Relaxed surfaces of Sc2Ti2O7 (C2/m)

Miller indices refer to the conventional cell with roughly a = 6.3 Å, b = 9.0 Å, c = 5.2 Å, beta = 100.0°. A slab's termination, or an adsorbate's site, needn't be the most stable one. Unless it was free, the lattice is the bulk crystal's, which may come from another functional.

A (111) slab (28 O, 8 Sc and 8 Ti atoms), relaxed in r2SCAN+U:
44
Lattice="5.4706 0 0 1.228 7.8208 0 0 0 27.2873" pbc="T T F"
O 3.824 1.04 7.531
O 4.045 4.319 7.818
O 1.577 5.847 7.999
Sc 5.039 2.619 8.194
Ti 6.03 7.377 8.216
O 1.5 3.088 8.661
O 0.559 0.708 8.786
Ti 2.606 4.564 8.831
Sc 2.449 1.194 9.235
O 4.785 7.14 9.477
O 3.852 2.626 9.816
O 2.934 5.077 10.702
O 2.124 0.607 11.192
Sc 4.435 6.572 11.388
Ti 4.2 3.351 11.506
O 5.413 4.713 11.654
O 5.275 2.017 12.053
O 6.233 7.051 12.231
Ti 0.784 0.56 12.437
Sc 1.731 5.118 12.536
O 2.93 3.349 12.8
O 3.163 6.635 13.087
O 1.227 1.153 14.2
O 1.46 4.438 14.487
Sc 2.659 2.67 14.751
Ti 3.605 7.227 14.851
O 3.627 0.737 15.057
O 4.586 5.771 15.234
O 4.448 3.075 15.634
Ti 5.66 4.436 15.781
Sc 5.426 1.216 15.899
O 2.265 7.181 16.095
O 1.455 2.711 16.586
O 6.008 5.162 17.472
O 5.075 0.648 17.81
Sc 1.941 6.594 18.053
Ti 1.784 3.223 18.456
O 3.831 7.079 18.501
O 2.889 4.7 18.627
Ti 3.831 0.41 19.071
Sc 4.821 5.168 19.093
O 2.813 1.941 19.288
O 5.815 3.469 19.469
O 6.036 6.748 19.756

A (13-1) slab (35 O, 10 Sc and 10 Ti atoms), relaxed in r2SCAN+U:
55
Lattice="7.4507 0 0 0.4864 7.9017 0 0 0 29.8402" pbc="T T F"
O 3.052 7.102 8.113
Sc 2.927 5.472 9.213
Ti 2.669 0.388 9.453
O 1.568 1.873 9.727
O 4.375 0.605 9.875
O 4.53 4.614 9.877
O 1.211 4.709 9.94
O 2.522 6.949 10.595
O 6.369 2.616 10.726
Ti 0.676 3.08 10.757
Sc 0.739 6.268 11.298
Ti 5.218 4.174 11.464
Sc 5.211 1.105 11.55
O 6.973 4.792 11.985
O 7.278 7.853 12.238
O 4.351 2.798 12.364
O 1.272 2.847 12.475
O 4.41 5.491 12.492
O 3.691 0.368 12.717
O 1.632 6.059 13.069
Ti 3.451 6.711 13.328
Sc 2.839 2.079 13.553
Sc 0.478 4.426 13.844
Ti 7.912 7.693 14.02
O 1.707 0.373 14.403
O 2.079 3.623 14.796
O 6.533 1.091 14.92
O 7.246 6.235 14.886
O 6.307 3.849 14.954
O 4.023 6.461 15.044
O 3.909 1.81 15.437
Ti 5.641 2.391 15.82
Sc 5.624 5.658 15.996
Sc 2.777 0.104 16.288
Ti 2.651 3.374 16.512
O 4.47 4.025 16.772
O 1.925 1.815 17.123
O 1.693 4.593 17.349
O 4.83 7.237 17.365
O 1.751 7.286 17.476
O 6.275 2.231 17.602
O 6.58 5.292 17.855
Sc 0.404 1.078 18.29
Ti 0.884 5.91 18.376
Sc 5.363 3.817 18.543
Ti 5.426 7.004 19.083
O 7.184 7.468 19.114
O 3.58 3.136 19.245
O 4.891 5.376 19.9
O 1.24 1.577 19.965
O 1.572 5.471 19.963
O 4.048 0.309 20.114
Ti 2.946 1.795 20.387
Sc 3.175 4.613 20.628
O 3.05 2.982 21.727

A (021) slab (28 O, 8 Sc and 8 Ti atoms), relaxed in r2SCAN+U:
44
Lattice="6.3644 0 0 2.2531 6.7654 0 0 0 27.3282" pbc="T T F"
O 4.852 4.148 7.613
O 0.731 0.141 7.899
O 3.582 0.939 8.1
O 1.769 3.165 8.378
Sc 3.193 4.741 8.352
Ti 5.302 0.493 8.563
Ti 1.934 1.395 8.77
Sc 6.13 3.99 9.047
O 7.456 5.605 9.153
O 5.944 1.89 9.556
O 4.307 4.713 10.01
O 2.021 1.205 10.584
O 6.479 3.926 11.313
Sc 6.348 1.839 11.618
O 5.102 0.2 11.8
Ti 4.391 4.394 11.8
O 2.674 4.736 12.219
Sc 3.173 1.048 12.322
O 4.463 2.615 12.257
Ti 7.318 5.234 12.379
O 5.235 5.75 12.797
O 1.34 1.687 13.098
O 7.278 5.079 14.23
O 3.382 1.016 14.531
Ti 1.299 1.531 14.949
Sc 5.444 5.717 15.006
O 5.944 2.029 15.109
O 4.154 4.15 15.071
Ti 4.227 2.371 15.528
O 3.515 6.565 15.528
Sc 2.269 4.927 15.71
O 2.139 2.839 16.015
O 6.597 5.56 16.744
O 4.311 2.053 17.318
O 2.674 4.875 17.772
O 1.162 1.16 18.176
Sc 2.487 2.775 18.281
Ti 6.684 5.37 18.558
Ti 3.316 6.272 18.765
Sc 5.424 2.024 18.977
O 6.849 3.6 18.95
O 5.036 5.826 19.228
O 7.887 6.624 19.429
O 3.766 2.618 19.715

A (20-1) slab (56 O, 16 Sc and 16 Ti atoms), relaxed in r2SCAN+U:
88
Lattice="7.1307 0 0 -3.1543 13.9083 0 0 0 26.5417" pbc="T T F"
O 5.577 1.228 7.317
O 5.675 4.989 8.233
O 0.417 7.315 8.202
O 1.965 0.298 8.299
O 4.084 11.86 8.268
O 1.753 4.324 8.367
O 0.186 11.214 8.382
Ti 0.237 5.537 8.569
Ti -1.364 12.441 8.617
Ti 5.342 1.428 8.923
Sc 3.812 4.719 8.93
Sc 1.694 2.165 8.957
Sc 0.187 9.159 8.952
Sc 2.213 11.799 8.972
O 2.267 9.574 9.214
O 3.81 2.651 9.283
O 3.445 6.684 9.545
Ti 3.683 8.444 9.512
O -1.77 9.043 9.557
O -0.187 2.157 9.669
O 1.867 13.614 9.692
O 0.235 5.595 10.389
O -1.371 12.394 10.422
O 1.962 2.13 11.049
O 3.861 4.593 11.008
O 0.342 9.186 11.061
O 2.244 11.509 11.096
Ti 3.638 2.772 11.382
O 3.521 8.572 11.402
O 5.071 1.648 11.596
Ti 1.992 9.798 11.592
Sc 0.012 2.097 11.752
Sc 3.514 6.379 11.848
Sc 1.902 13.46 11.799
Sc -1.517 9.093 11.89
Ti -0.056 5.759 12.12
O -1.558 6.925 12.173
Ti -1.641 12.683 12.156
O -3.11 13.88 12.165
O -0.333 4.003 12.569
O 1.602 6.45 12.592
O -1.952 10.91 12.614
O 0.01 13.341 12.589
O 3.381 3.09 13.208
O 1.933 9.751 13.334
O 0.135 1.93 13.927
O 3.712 6.39 13.949
O -1.484 8.838 13.973
O 2.149 13.408 13.953
Ti 6.955 0.158 14.386
O -0.259 5.915 14.369
Ti 5.37 7.081 14.422
O -1.861 12.868 14.377
Sc -0.3 3.748 14.652
Sc 1.8 6.461 14.694
Sc 0.258 13.288 14.743
Sc -1.829 10.743 14.789
O 0.243 11.192 14.946
Ti 3.322 3.043 14.95
O 1.793 4.268 15.14
Ti 1.676 10.068 15.16
O 3.07 1.331 15.446
O 4.972 3.654 15.481
O 1.452 8.247 15.534
O 3.352 10.71 15.493
O 6.685 0.446 16.12
O 5.079 7.246 16.153
O 0.292 13.134 16.85
O -1.63 10.683 16.873
O -0.046 3.798 16.984
Ti 1.631 4.396 17.029
O 1.868 6.156 16.996
O 3.047 3.266 17.327
O 1.504 10.189 17.258
Sc 3.101 1.041 17.57
Sc 5.127 3.681 17.59
Sc 1.501 8.121 17.612
Sc 3.62 10.675 17.585
Ti -0.028 11.412 17.618
Ti 6.678 0.399 17.925
Ti 5.077 7.303 17.973
O 5.128 1.627 18.16
O 3.561 8.516 18.174
O 3.349 12.543 18.243
O 1.23 0.98 18.274
O 4.896 5.525 18.34
O -0.361 7.851 18.309
O -0.263 11.612 19.225

A (33-1) slab (49 O, 14 Sc and 14 Ti atoms), relaxed in r2SCAN+U:
77
Lattice="5.4706 0 0 2.0808 15.5627 0 0 0 26.7813" pbc="T T F"
O 4.567 11.242 7.358
O 2.534 4.088 7.564
O 6.276 13.526 8.179
Ti 3.688 2.994 8.348
Sc 3.119 10.48 8.445
O 3.67 1.133 8.534
O 5.681 6.636 8.607
Ti 5.519 12.005 8.64
O 3.36 8.627 8.766
O 5.195 3.745 9.021
Sc 1.365 4.991 8.971
O 1.112 0.277 9.198
O 6.732 10.691 9.251
Sc 6.874 15.061 9.279
Ti 4.315 7.269 9.54
O 4.039 11.855 9.826
O 2.789 3.08 9.98
Ti 2.354 1.119 10.111
O 3.16 5.847 10.057
O 1.876 13.57 10.824
Sc 6.657 9.396 10.929
O 5.646 15.507 10.891
Sc 4.345 4.232 10.99
O 6.14 5.214 10.957
O 5.046 8.193 10.967
Ti 3.127 12.42 11.441
O 1.412 1.497 11.664
O 2.396 7.963 11.663
O 2.697 10.622 11.824
Ti 1.948 6.139 11.907
Sc 6.125 14.289 12.44
O 4.616 2.864 12.483
O 4.383 13.227 12.476
O 3.218 5 12.591
O 5.667 10.128 12.553
Sc 3.92 8.998 12.656
Ti 0.451 1.742 13.112
O 1.941 12.726 13.273
O 0.958 6.329 13.391
O 7.526 15.495 13.508
Ti 1.464 10.917 13.67
Sc 3.466 3.661 14.126
O 1.719 2.531 14.229
O 4.168 7.659 14.19
O 2.77 9.795 14.298
Sc 3.342 13.933 14.342
O 5.084 14.995 14.306
Ti 5.438 6.52 14.874
O 4.689 2.037 14.957
O 4.99 4.696 15.118
O 5.974 11.162 15.117
Ti 4.259 0.239 15.34
O 2.34 4.466 15.814
O 1.246 7.445 15.825
Sc 3.041 8.427 15.792
Sc 0.729 3.263 15.852
O 3.821 12.715 15.89
O 2.121 14.651 15.957
O 4.227 6.812 16.725
Ti 5.032 11.54 16.67
O 4.597 9.579 16.802
O 3.347 0.804 16.956
Ti 3.071 5.39 17.242
O 0.654 1.968 17.53
Sc 2.593 13.16 17.502
O 6.274 12.382 17.583
Sc 6.021 7.668 17.81
O 2.191 8.914 17.761
O 4.026 4.032 18.015
Ti 1.867 0.654 18.141
O 1.705 6.023 18.174
O 3.716 11.526 18.247
Sc 4.267 2.179 18.337
Ti 3.698 9.665 18.434
O 3.191 14.695 18.603
O 4.852 8.571 19.218
O 2.819 1.417 19.423

A (110) slab (14 O, 4 Sc and 4 Ti atoms), relaxed in r2SCAN+U:
22
Lattice="5.1801 0 0 0.5707 5.4407 0 0 0 24.4515" pbc="T T F"
O 2.274 1.948 7.512
O 4.969 4.835 7.662
Sc 0.799 3.156 8.194
Ti 3.457 0.82 8.321
O 4.679 1.936 9.196
O 2.488 0.145 9.693
O 1.361 3.454 10.064
Ti 2.369 4.636 11.038
Sc 5.193 2.268 11.22
O 3.895 3.869 11.824
O 0.845 0.506 11.895
O 3.764 1.332 12.557
O 1.285 3.41 12.628
Sc 5.167 5.011 13.231
Ti 2.811 2.643 13.413
O 3.819 3.825 14.388
O 2.121 1.693 14.758
O 5.681 5.343 15.256
Ti 1.152 1.018 16.131
Sc 4.382 4.122 16.258
O 5.391 2.443 16.79
O 2.906 5.331 16.94

A (11-1) slab (42 O, 12 Sc and 12 Ti atoms), relaxed in r2SCAN+U:
66
Lattice="5.4706 0 0 0.8529 13.4932 0 0 0 26.6311" pbc="T T F"
O 1.341 12.159 7.48
Sc 3.094 0.966 8.395
O 1.996 2.843 8.356
O 3.036 8.713 8.441
O 4.8 1.832 8.621
Ti 5.839 11.457 8.622
O 5.601 9.501 8.674
O 1.242 5.933 8.927
O 4.305 12.58 8.852
Sc 1.378 8 9.147
Ti 2.221 4.438 9.189
Ti 4.1 8.997 9.831
Ti 0.588 2.092 9.855
O 1.871 0.793 9.982
O 1.309 11.556 10.234
O 3.661 4.701 10.252
O 5.168 7.564 10.411
O 1.145 3.896 10.618
Sc 3.1 12.328 10.622
Sc 5.355 5.657 10.847
O 4.195 10.584 10.795
O 2.51 8.263 10.906
O 5.138 1.776 11.353
Sc 5.811 11.233 12.037
O 4.569 12.952 12.133
O 1.412 6.101 12.237
Sc 2.649 4.355 12.255
Ti 1.858 7.933 12.577
O 2.104 12.152 12.559
O 0.665 9.297 12.701
Ti 4.197 1.161 12.77
O 2.889 2.45 12.754
O 4.396 5.285 12.76
O 1.415 4.158 13.93
O 3.156 8.17 13.872
O 4.663 11.005 13.877
Ti 3.354 12.293 13.861
O 5.448 1.302 14.072
Ti 5.693 5.522 14.054
O 0.669 7.354 14.394
Sc 4.903 9.1 14.376
O 2.982 0.502 14.498
Sc 1.74 2.222 14.594
O 2.413 11.679 15.279
O 5.042 5.192 15.725
O 3.357 2.871 15.836
Sc 2.197 7.798 15.784
Sc 4.451 1.127 16.009
O 0.936 9.559 16.013
O 2.383 5.891 16.22
O 0.772 1.899 16.398
O 3.891 8.754 16.379
O 5.68 12.661 16.649
Ti 3.451 4.458 16.8
Ti 1.493 11.363 16.776
Ti 5.33 9.017 17.442
Sc 0.703 5.455 17.484
O 0.839 7.522 17.704
O 3.246 0.875 17.78
Ti 1.713 1.998 18.009
O 1.95 3.953 17.957
O 2.751 11.623 18.01
O 4.515 4.742 18.19
Sc 4.457 12.489 18.236
O 5.556 10.612 18.275
O 0.74 1.296 19.151

A (11-1) slab (70 O, 20 Sc and 20 Ti atoms), relaxed in r2SCAN+U:
110
Lattice="5.4706 0 0 0.8529 13.4932 0 0 0 34.4519" pbc="T T F"
O 1.423 12.289 7.611
O 1.93 2.791 8.329
Sc 3.032 0.919 8.413
O 3.06 8.784 8.435
O 4.724 1.808 8.712
O 5.641 9.567 8.689
Ti 5.896 11.511 8.696
O 1.279 5.944 8.876
O 4.324 12.567 8.926
Ti 2.224 4.413 9.112
Sc 1.41 8.038 9.133
Ti 4.12 9.036 9.835
Ti 0.567 2.09 9.877
O 1.845 0.783 10.022
O 3.698 4.667 10.101
O 5.184 7.586 10.345
O 1.328 11.557 10.325
O 1.177 3.9 10.577
Sc 5.376 5.668 10.713
Sc 3.12 12.328 10.7
O 2.529 8.291 10.892
O 4.218 10.592 10.861
O 5.19 1.83 11.447
Sc 5.818 11.203 12.118
Sc 2.672 4.376 12.193
O 1.433 6.109 12.167
O 4.588 12.972 12.202
O 4.43 5.305 12.533
Ti 1.911 7.939 12.589
O 2.115 12.145 12.651
Ti 4.208 1.181 12.811
O 2.893 2.47 12.788
O 0.705 9.287 12.768
O 1.494 4.223 13.947
Ti 5.7 5.548 13.88
O 3.191 8.118 13.86
O 4.635 10.987 13.94
Ti 3.364 12.3 13.94
O 5.443 1.317 14.159
O 0.707 7.281 14.44
O 2.988 0.55 14.542
Sc 4.919 9.061 14.478
Sc 1.721 2.266 14.581
O 4.658 5.04 15.246
O 2.415 11.842 15.412
Sc 2.131 7.785 15.943
O 0.905 9.559 16.044
Sc 4.442 1.008 16.051
O 3.196 2.774 16.084
O 3.897 8.719 16.32
O 0.726 1.98 16.477
O 2.395 5.861 16.614
Ti 3.647 4.526 16.653
Ti 1.363 11.276 16.74
O 5.556 12.589 16.736
O 0.915 7.575 17.716
Ti 5.108 8.887 17.712
O 3.222 0.809 17.838
Ti 1.971 2.144 17.799
O 4.892 4.69 17.975
O 2.573 11.444 18.131
O 2.422 3.896 18.368
Sc 1.175 5.662 18.401
O 5.566 10.604 18.408
Sc 4.34 12.378 18.509
O 4.056 8.321 19.04
O 0.96 1.63 19.205
Sc 3.897 4.404 19.871
O 2.629 6.12 19.909
Sc 1.552 11.102 19.974
O 5.763 12.882 20.012
O 5.645 5.353 20.292
O 4.123 2.447 20.505
Ti 3.106 7.863 20.511
O 1.835 9.176 20.512
Ti 5.388 1.122 20.571
O 3.279 12.045 20.591
Ti 1.41 5.489 21.64
O 2.725 4.2 21.663
O 5.766 10.876 21.684
O 4.355 8.018 21.801
O 1.187 1.364 21.918
Ti 4.559 12.224 21.863
O 1.883 7.192 22.25
O 4.185 0.561 22.285
Sc 2.946 2.294 22.259
Sc 0.653 8.961 22.333
O 0.428 4.84 23.005
O 2.252 9.571 23.591
O 3.941 11.872 23.56
Sc 0.242 1.002 23.739
Sc 3.35 7.835 23.752
O 4.441 2.77 23.875
O 5.142 8.606 24.127
O 1.287 12.577 24.107
O 1.92 2.003 24.351
O 3.772 5.887 24.43
Ti 5.05 4.58 24.575
Ti 2.351 11.127 24.617
Ti 3.394 2.257 25.34
Sc 5.061 12.125 25.318
O 2.146 7.596 25.525
O 4.339 0.726 25.576
O 0.894 4.862 25.739
Ti 0.574 8.652 25.756
O 0.83 10.596 25.762
Sc 2.585 5.751 26.039
O 3.41 11.379 26.017
O 3.687 3.879 26.122
O 5.048 7.874 26.841

A (011) slab (35 O, 10 Sc and 10 Ti atoms), relaxed in r2SCAN+U:
55
Lattice="6.3644 0 0 -0.9291 10.2554 0 0 0 25.7903" pbc="T T F"
O 2.957 8.661 7.472
O 0.219 3.193 7.637
O -0.418 8.954 7.863
Sc -0.001 5.067 8.02
Ti 1.308 8.376 8.254
O 1.178 6.63 8.415
O 4.545 5.543 8.642
Ti 4.3 9.104 8.652
O 5.013 0.637 9.017
Sc -0.197 2.336 9.282
O 1.753 9.463 9.699
O 0.083 4.356 9.944
Sc 3.268 1.228 10.006
O 4.292 2.933 10.021
Ti 4.379 4.807 10.246
O 4.245 8.357 10.352
O 1.308 1.654 10.569
O 2.67 5.037 10.832
Ti 0.967 5.346 11.257
O 1.004 7.18 11.395
Sc 2.244 8.74 11.538
O 5.21 5.728 11.736
O 3.385 0.668 11.938
Sc 5.431 7.804 11.979
Ti 1.233 0.982 12.327
O 0.329 9.447 12.337
O 5.9 1.266 12.895
O 0.877 4.479 12.864
O 3.629 8.309 12.926
Ti 4.203 1.55 13.464
O 4.178 3.34 13.453
Sc 5.439 4.984 13.811
O 2.051 1.864 13.852
O 5.66 7.059 14.055
Sc 2.262 4.048 14.252
O 3.502 5.607 14.395
Ti 3.539 7.442 14.533
O 1.836 7.75 14.958
O 4.128 0.878 15.221
O 0.261 4.431 15.438
Ti 0.127 7.98 15.544
Sc 2.168 1.304 15.784
O 4.423 8.431 15.846
O 0.214 9.855 15.769
O 2.754 3.325 16.092
Sc 5.632 0.196 16.509
O 0.422 1.895 16.773
Ti 0.206 3.684 17.138
O -0.039 7.244 17.148
O 3.329 6.158 17.375
Ti 3.199 4.412 17.536
Sc 4.507 7.721 17.77
O 4.924 3.833 17.927
O 4.287 9.595 18.153
O 1.55 4.126 18.318
